Relaxed structures from a DFT study of the Σ9 (111)/(-1-15)[1-10] asymmetric tilt grain boundary in bcc Nb

They can include metastable forms and reference structures, such as a clean host or a free molecule. Learned potentials proposed many of the starting structures, and made any amorphous part.

One form of the boundary (Nb86), relaxed in r2SCAN:
86
Lattice="4.6717 0 -0.0055 2.3359 12.1376 -0.0033 1.5722 3.5936 27.646" pbc="T T T"
Nb 3.488 2.032 -0.007
Nb 1.168 6.069 0
Nb 3.487 10.104 0.009
Nb 1.149 0.675 0.951
Nb 3.554 4.729 0.955
Nb 5.814 8.761 0.97
Nb 1.213 3.373 1.892
Nb 3.512 7.43 1.911
Nb 5.788 11.444 1.887
Nb 3.483 2.013 2.817
Nb 3.472 10.114 2.843
Nb 5.91 6.067 2.861
Nb 1.047 0.656 3.78
Nb 3.587 4.705 3.835
Nb 5.871 8.791 3.91
Nb 1.183 3.365 4.692
Nb 3.583 7.386 4.657
Nb 5.713 11.465 4.784
Nb 3.381 2.062 5.691
Nb 3.663 10.1 5.736
Nb 1.415 6.082 5.778
Nb 2.882 12.663 6.61
Nb 3.741 4.74 6.855
Nb 6.282 9.389 7.114
Nb 3.985 7.494 7.196
Nb 1.509 3.178 7.429
Nb 4.858 12.04 7.932
Nb 1.741 6.867 8.511
Nb 4.092 2.34 8.829
Nb 4.196 9.309 9.018
Nb 6.774 11.491 9.495
Nb 1.816 4.388 9.655
Nb 4.161 6.456 10.025
Nb 1.939 1.656 10.307
Nb 6.564 8.789 10.598
Nb 4.3 11.069 11.104
Nb 4.223 3.849 11.199
Nb 1.887 6.123 11.702
Nb 6.626 13.283 11.86
Nb 4.251 8.359 12.186
Nb 1.947 3.381 12.67
Nb 6.605 10.576 12.719
Nb 4.258 5.644 13.308
Nb 4.266 12.822 13.399
Nb 6.609 7.865 13.818
Nb 4.281 2.908 14.249
Nb 4.29 10.086 14.34
Nb 1.942 5.154 14.929
Nb 6.6 12.349 14.978
Nb 4.297 7.371 15.462
Nb 1.922 2.447 15.788
Nb 6.66 9.607 15.946
Nb 4.324 11.881 16.449
Nb 4.248 4.661 16.544
Nb 1.984 6.94 17.05
Nb 6.608 14.074 17.341
Nb 4.386 9.273 17.623
Nb 6.732 11.342 17.993
Nb 1.773 4.238 18.153
Nb 4.351 6.421 18.63
Nb 4.455 13.39 18.819
Nb 6.806 8.862 19.137
Nb 3.689 3.689 19.716
Nb 7.038 12.552 20.219
Nb 2.265 6.341 20.534
Nb 4.563 8.236 20.452
Nb 4.806 10.99 20.793
Nb 5.665 3.067 21.038
Nb 4.884 5.63 21.912
Nb 7.132 9.648 21.87
Nb 5.166 13.667 21.957
Nb 2.835 4.265 22.864
Nb 4.964 8.344 22.991
Nb 7.365 12.365 22.956
Nb 2.676 6.938 23.738
Nb 4.96 11.025 23.813
Nb 7.5 15.074 23.868
Nb 5.075 5.615 24.805
Nb 7.308 9.663 24.782
Nb 5.064 13.717 24.831
Nb 5.035 8.3 25.737
Nb 2.76 4.286 25.761
Nb 7.334 12.357 25.756
Nb 2.733 6.969 26.678
Nb 4.993 11.001 26.693
Nb 7.398 15.055 26.697

One form of the boundary (Nb178), relaxed in r2SCAN:
178
Lattice="9.3435 0 0.0005 2.3359 12.1376 0.0009 -4.4619 -0.457 28.6469" pbc="T T T"
Nb 1.168 6.069 0
Nb 5.84 6.069 0
Nb 3.477 2.021 0.066
Nb 8.193 2.032 0.063
Nb 5.837 8.768 0.89
Nb 10.534 8.774 0.88
Nb 1.143 0.655 1.027
Nb 5.865 0.666 0.957
Nb 3.474 4.729 0.999
Nb 8.196 4.723 1.047
Nb 8.193 7.418 1.848
Nb 5.842 3.408 1.885
Nb 3.491 7.419 1.851
Nb 5.815 11.439 1.863
Nb 10.559 11.44 1.896
Nb 1.159 3.377 1.971
Nb 3.449 2.012 2.837
Nb 5.843 6.093 2.817
Nb 3.518 10.127 2.829
Nb 8.193 10.107 2.756
Nb 8.242 2.013 2.887
Nb 1.14 6.055 2.865
Nb 5.862 0.657 3.702
Nb 1.195 8.772 3.781
Nb 5.82 8.772 3.786
Nb 3.461 4.769 3.901
Nb 8.165 4.775 4.144
Nb 1.174 0.564 4.183
Nb 5.795 3.304 4.556
Nb 3.465 7.505 4.596
Nb 8.166 7.589 4.625
Nb 5.925 11.394 4.701
Nb 10.462 11.356 4.695
Nb 1.237 3.398 4.864
Nb 5.726 6.114 5.548
Nb 3.597 2.019 5.635
Nb 8.213 2.001 5.612
Nb 1.148 6.126 5.648
Nb 3.516 9.938 5.805
Nb 8.186 10.095 5.762
Nb 5.891 0.743 6.51
Nb 6.133 3.602 7.047
Nb 1.038 8.886 7.029
Nb 8.062 6.697 7.066
Nb 3.469 7.121 7.141
Nb 6.003 8.911 7.062
Nb 1.313 1.784 7.269
Nb 3.147 4.301 7.313
Nb 1.925 11.62 7.288
Nb 5.215 11.603 7.31
Nb -0.281 4.128 7.378
Nb 8.253 11.213 8.411
Nb 5.787 6.33 8.458
Nb 4 1.691 8.646
Nb 1.2 6.348 8.558
Nb 7.934 1.662 8.658
Nb 3.554 9.052 8.927
Nb 8.222 8.578 9.134
Nb 1.35 3.558 9.491
Nb 5.877 3.723 9.57
Nb 1.266 10.802 9.794
Nb 5.9 10.811 9.812
Nb 1.263 0.691 9.958
Nb 8.245 5.839 9.993
Nb 3.577 5.893 9.978
Nb 5.93 0.893 10.516
Nb 5.899 8.12 10.644
Nb 1.259 8.135 10.656
Nb 3.544 3.148 11.035
Nb -0.999 3.161 11.008
Nb 3.596 10.377 11.342
Nb 8.255 10.32 11.397
Nb 1.29 5.471 11.629
Nb 5.933 5.476 11.656
Nb -1.058 0.516 11.924
Nb 3.576 0.493 11.95
Nb 3.609 7.689 12.194
Nb 8.278 7.647 12.281
Nb 1.278 2.693 12.527
Nb 5.934 2.718 12.601
Nb 1.257 9.905 12.868
Nb 5.946 9.888 12.899
Nb -1.042 4.957 13.191
Nb 3.595 4.962 13.186
Nb 1.277 0.027 13.477
Nb 5.927 -0.005 13.584
Nb 1.295 7.213 13.877
Nb 5.929 7.171 13.854
Nb -1.053 2.254 14.145
Nb 3.594 2.222 14.197
Nb 3.626 9.46 14.45
Nb 8.272 9.428 14.502
Nb 1.29 4.512 14.793
Nb 5.924 4.47 14.77
Nb 1.292 11.688 15.063
Nb 5.942 11.655 15.17
Nb 3.624 6.72 15.461
Nb 8.261 6.726 15.456
Nb 1.273 1.795 15.749
Nb 5.962 1.777 15.779
Nb 1.285 8.964 16.046
Nb 5.941 8.989 16.121
Nb -1.059 4.035 16.366
Nb 3.61 3.993 16.453
Nb 3.644 11.189 16.698
Nb 8.277 11.167 16.723
Nb 1.286 6.207 16.991
Nb 5.929 6.212 17.018
Nb -1.035 1.363 17.25
Nb 3.623 1.306 17.305
Nb 3.675 8.534 17.612
Nb 8.218 8.521 17.639
Nb 5.96 3.547 17.991
Nb 1.32 3.563 18.003
Nb 1.289 10.79 18.131
Nb -1.026 5.844 18.654
Nb 3.642 5.789 18.669
Nb 5.956 10.991 18.689
Nb 1.319 0.871 18.836
Nb 5.953 0.88 18.854
Nb 1.342 7.96 19.077
Nb 5.869 8.125 19.156
Nb -1.003 3.104 19.514
Nb 3.665 2.63 19.72
Nb -0.715 10.02 19.989
Nb 3.219 9.991 20.001
Nb 6.019 5.334 20.089
Nb -1.034 0.47 20.236
Nb 1.432 5.352 20.189
Nb 2.004 0.08 21.337
Nb 4.072 7.381 21.334
Nb 7.5 7.554 21.269
Nb 5.295 0.062 21.36
Nb 5.906 9.898 21.378
Nb 3.75 4.562 21.506
Nb 1.216 2.772 21.585
Nb 6.181 2.796 21.618
Nb -0.843 4.985 21.581
Nb 1.086 8.081 21.6
Nb 1.328 10.939 22.137
Nb 3.703 1.744 22.842
Nb -0.967 1.588 22.885
Nb 6.071 5.556 22.999
Nb -0.994 9.681 23.036
Nb 3.622 9.664 23.012
Nb 1.493 5.569 23.1
Nb 5.983 8.284 23.783
Nb 1.294 0.288 23.946
Nb -3.243 0.326 23.952
Nb -0.947 4.093 24.022
Nb 3.754 4.178 24.051
Nb 1.424 8.379 24.091
Nb -0.946 6.907 24.503
Nb 6.045 11.119 24.464
Nb 3.758 6.913 24.747
Nb 1.399 2.911 24.861
Nb 6.024 2.911 24.867
Nb 1.357 11.026 24.945
Nb 3.701 1.556 25.818
Nb 1.376 5.59 25.83
Nb 6.079 5.628 25.782
Nb -1.023 9.67 25.76
Nb 3.77 9.67 25.81
Nb -0.974 1.575 25.891
Nb 6.06 8.305 26.676
Nb -3.34 0.242 26.751
Nb 1.404 0.244 26.785
Nb -0.974 4.264 26.799
Nb 3.728 4.263 26.796
Nb 1.377 8.274 26.762
Nb -0.977 6.96 27.6
Nb 3.745 6.953 27.649
Nb 6.076 11.028 27.62
Nb 1.354 11.016 27.691
Nb -3.315 2.908 27.767
Nb 1.382 2.914 27.757
Nb -0.974 9.65 28.584
Nb 3.742 9.661 28.581

One form of the boundary (Nb82), relaxed in r2SCAN:
82
Lattice="4.6717 0 -0.0037 2.3359 12.1376 -0.0059 -0.8527 3.3227 26.3831" pbc="T T T"
Nb 1.2 2.026 0.013
Nb 3.504 6.069 0
Nb 3.463 8.759 0.935
Nb 3.533 0.68 0.97
Nb 1.18 4.729 0.972
Nb 3.536 3.387 1.916
Nb 5.79 7.397 1.874
Nb 3.516 11.457 1.889
Nb 5.797 10.095 2.806
Nb 1.236 2.016 2.864
Nb 3.486 6.079 2.851
Nb 3.571 0.649 3.833
Nb 3.374 8.754 3.791
Nb 1.21 4.751 3.908
Nb 3.586 3.333 4.627
Nb 3.5 11.457 4.699
Nb 5.72 7.428 4.779
Nb 3.673 6.071 5.732
Nb 5.704 10.16 5.696
Nb 1.413 2.04 5.776
Nb 2.856 8.623 6.627
Nb 6.084 12.852 6.868
Nb 3.978 3.492 7.149
Nb 1.615 5.427 7.148
Nb 3.845 11.276 7.433
Nb 4.835 8.046 7.966
Nb 1.72 2.876 8.472
Nb 1.751 10.442 8.855
Nb 4.167 5.326 9.008
Nb 2.066 7.516 9.566
Nb 4.119 12.511 9.627
Nb 4.129 2.471 9.962
Nb 4.259 9.778 10.356
Nb 1.854 4.824 10.555
Nb 4.263 7.102 11.173
Nb 1.857 11.97 11.179
Nb 1.853 2.136 11.621
Nb 1.928 9.271 11.958
Nb 4.195 4.425 12.106
Nb 4.261 11.501 12.659
Nb 1.883 6.636 12.803
Nb 6.571 13.795 13.182
Nb 4.251 8.815 13.581
Nb 1.873 3.951 13.724
Nb 1.939 11.026 14.278
Nb 4.206 6.18 14.426
Nb 4.282 13.315 14.762
Nb 4.277 3.481 15.205
Nb 1.871 8.35 15.21
Nb 4.28 10.627 15.829
Nb 1.875 5.674 16.027
Nb 2.005 12.98 16.421
Nb 2.015 2.941 16.757
Nb 4.068 7.935 16.818
Nb 1.968 10.125 17.375
Nb 4.384 5.009 17.528
Nb 4.414 12.575 17.912
Nb 1.299 7.405 18.417
Nb 2.289 4.176 18.951
Nb 4.519 10.024 19.236
Nb 2.156 11.96 19.234
Nb 0.051 2.599 19.516
Nb 3.278 6.828 19.756
Nb 4.722 13.412 20.608
Nb 0.43 5.292 20.687
Nb 2.461 9.381 20.652
Nb 0.414 8.023 21.604
Nb 2.635 3.995 21.685
Nb 2.548 12.118 21.756
Nb 4.924 10.701 22.475
Nb 2.76 6.698 22.592
Nb 2.563 14.802 22.551
Nb 2.648 9.373 23.532
Nb 4.898 13.435 23.52
Nb 0.337 5.357 23.578
Nb 2.618 3.995 24.495
Nb 0.344 8.054 24.51
Nb 2.598 12.064 24.468
Nb 2.671 6.693 25.448
Nb 4.954 10.723 25.412
Nb 2.601 14.772 25.414
Nb 4.935 13.425 26.371

One form of the boundary (Nb89), relaxed in r2SCAN:
89
Lattice="4.6718 0 -0.0008 2.3359 12.1376 0.001 -0.5587 -5.6276 28.5641" pbc="T T T"
Nb 3.502 2.062 0.04
Nb 1.168 6.069 0
Nb 5.84 8.735 0.921
Nb 1.18 0.696 0.967
Nb 3.504 4.736 0.987
Nb 5.865 11.481 1.85
Nb 3.477 7.378 1.887
Nb 1.17 3.404 1.961
Nb 3.536 10.097 2.776
Nb 3.516 2.079 2.887
Nb 5.809 6.045 2.874
Nb 5.807 8.716 3.726
Nb 1.236 0.732 3.876
Nb 3.5 4.755 3.888
Nb 3.549 -0.695 4.557
Nb 3.401 7.404 4.745
Nb 1.221 3.464 5.001
Nb 3.655 2.057 5.599
Nb 3.604 10.137 5.592
Nb 5.807 6.141 5.825
Nb 5.668 8.743 6.587
Nb 3.773 4.856 6.827
Nb 1.64 0.939 7.023
Nb 4.008 -0.729 7.135
Nb 2.978 7.514 7.643
Nb 4.136 2.442 8.171
Nb 1.761 4.389 8.355
Nb 4.164 10.258 8.526
Nb 4.909 7.006 9.061
Nb 4.215 0.021 9.461
Nb 1.907 2.002 9.838
Nb 2.013 9.377 9.899
Nb 4.323 4.341 10.17
Nb 2.206 6.604 10.665
Nb 1.964 -0.574 10.943
Nb 4.33 1.744 11.465
Nb 4.44 8.867 11.486
Nb 2.034 3.963 11.806
Nb 4.424 6.196 12.272
Nb 4.385 -1.03 12.4
Nb 2.033 1.244 13.056
Nb 2.077 8.424 13.068
Nb 4.391 3.512 13.455
Nb 2.058 5.74 13.897
Nb 2.065 -1.488 13.961
Nb 4.379 8.001 14.604
Nb 4.386 0.773 14.668
Nb 2.053 3.001 15.11
Nb 4.367 -1.911 15.497
Nb 4.411 5.269 15.509
Nb 2.059 7.544 16.165
Nb 2.02 0.317 16.293
Nb 4.41 2.551 16.759
Nb 2.004 -2.353 17.079
Nb 2.114 4.77 17.1
Nb 4.48 7.087 17.621
Nb 4.238 -0.091 17.899
Nb 2.121 2.172 18.395
Nb 4.431 -2.864 18.666
Nb 4.537 4.512 18.727
Nb 2.229 6.492 19.104
Nb 1.535 -0.493 19.504
Nb 2.28 -3.745 20.038
Nb 4.683 2.125 20.209
Nb 2.308 4.071 20.394
Nb 3.466 -1.001 20.921
Nb 2.436 7.242 21.429
Nb 4.804 5.574 21.542
Nb 2.671 1.657 21.738
Nb 0.776 -2.23 21.977
Nb 0.637 0.372 22.74
Nb 2.84 -3.624 22.973
Nb 2.789 4.456 22.966
Nb 5.223 3.05 23.564
Nb 3.043 -0.891 23.82
Nb 2.895 7.208 24.007
Nb 2.944 1.758 24.677
Nb 5.207 5.781 24.689
Nb 0.637 -2.202 24.839
Nb 0.635 0.468 25.691
Nb 2.928 4.434 25.677
Nb 2.908 -3.584 25.788
Nb 5.274 3.109 26.604
Nb 0.579 -4.968 26.715
Nb 2.967 -0.865 26.678
Nb 0.604 -2.222 27.644
Nb 2.939 1.778 27.578
Nb 5.264 5.817 27.598
Nb 2.941 4.451 28.525

The cleaved cell (Nb15, net moment 1.4 μB), relaxed in r2SCAN:
15
Lattice="4.6718 0 0 -2.3359 4.0459 0 0 0 27.3043" pbc="T T F"
Nb -0.002 2.7 7.332
Nb 2.334 1.352 8.031
Nb -0.002 0.003 8.837
Nb -0.002 2.7 9.908
Nb 2.334 1.352 10.787
Nb -0.002 0.003 11.737
Nb -0.002 2.7 12.714
Nb 2.334 1.352 13.652
Nb -0.002 0.003 14.59
Nb -0.002 2.7 15.567
Nb 2.334 1.352 16.517
Nb -0.002 0.003 17.396
Nb -0.002 2.7 18.468
Nb 2.334 1.352 19.273
Nb -0.002 0.003 19.972
